Relaxed structures: MnPdO4

In MnPdO4, every Mn atom was replaced by Tc or Re. Each began in the structure of MnPdO4, and the atoms and the lattice relaxed within its symmetry.

MnPdO4 (P21/c), spin-polarized, relaxed in PBEsol (VASP):
{"group": "P2_1/c", "cell": {"a": 5.441, "b": 4.311, "c": 5.417, "beta": 113.77}, "sites": [["Mn", "2a", 0, 0, 0], ["O", "4e", 0.1541, 0.2306, 0.3211], ["O", "4e", 0.3156, 0.7256, 0.659], ["Pd", "2d", 0.5, 0, 0.5]]}

TcPdO4 (P21/c), relaxed in PBEsol (VASP):
{"group": "P2_1/c", "cell": {"a": 5.559, "b": 4.514, "c": 5.581, "beta": 112.75}, "sites": [["O", "4e", 0.1482, 0.2338, 0.3281], ["O", "4e", 0.321, 0.6979, 0.6476], ["Pd", "2d", 0.5, 0, 0.5], ["Tc", "2a", 0, 0, 0]]}

RePdO4 (P21/c), relaxed in PBEsol (VASP):
{"group": "P2_1/c", "cell": {"a": 5.425, "b": 4.773, "c": 5.227, "beta": 104.76}, "sites": [["O", "4e", 0.097, 0.1791, 0.7164], ["O", "4e", 0.3376, 0.651, 0.6332], ["Pd", "2d", 0.5, 0, 0.5], ["Re", "2a", 0, 0, 0]]}

TcPdO4 (P21/c), held on the lattice of MnPdO4, relaxed in r2SCAN (VASP):
{"group": "P2_1/c", "cell": {"a": 5.44, "b": 4.364, "c": 5.42, "beta": 113.4}, "sites": [["O", "4e", 0.1631, 0.2445, 0.8235], ["O", "4e", 0.3134, 0.729, 0.6619], ["Pd", "2d", 0.5, 0, 0.5], ["Tc", "2a", 0, 0, 0]]}

TcPdO4 (P21/c), held on the lattice of MnPdO4, relaxed in PBEsol (VASP):
{"group": "P2_1/c", "cell": {"a": 5.441, "b": 4.311, "c": 5.417, "beta": 113.77}, "sites": [["O", "4e", 0.1638, 0.2434, 0.8226], ["O", "4e", 0.3117, 0.7342, 0.6631], ["Pd", "2d", 0.5, 0, 0.5], ["Tc", "2a", 0, 0, 0]]}
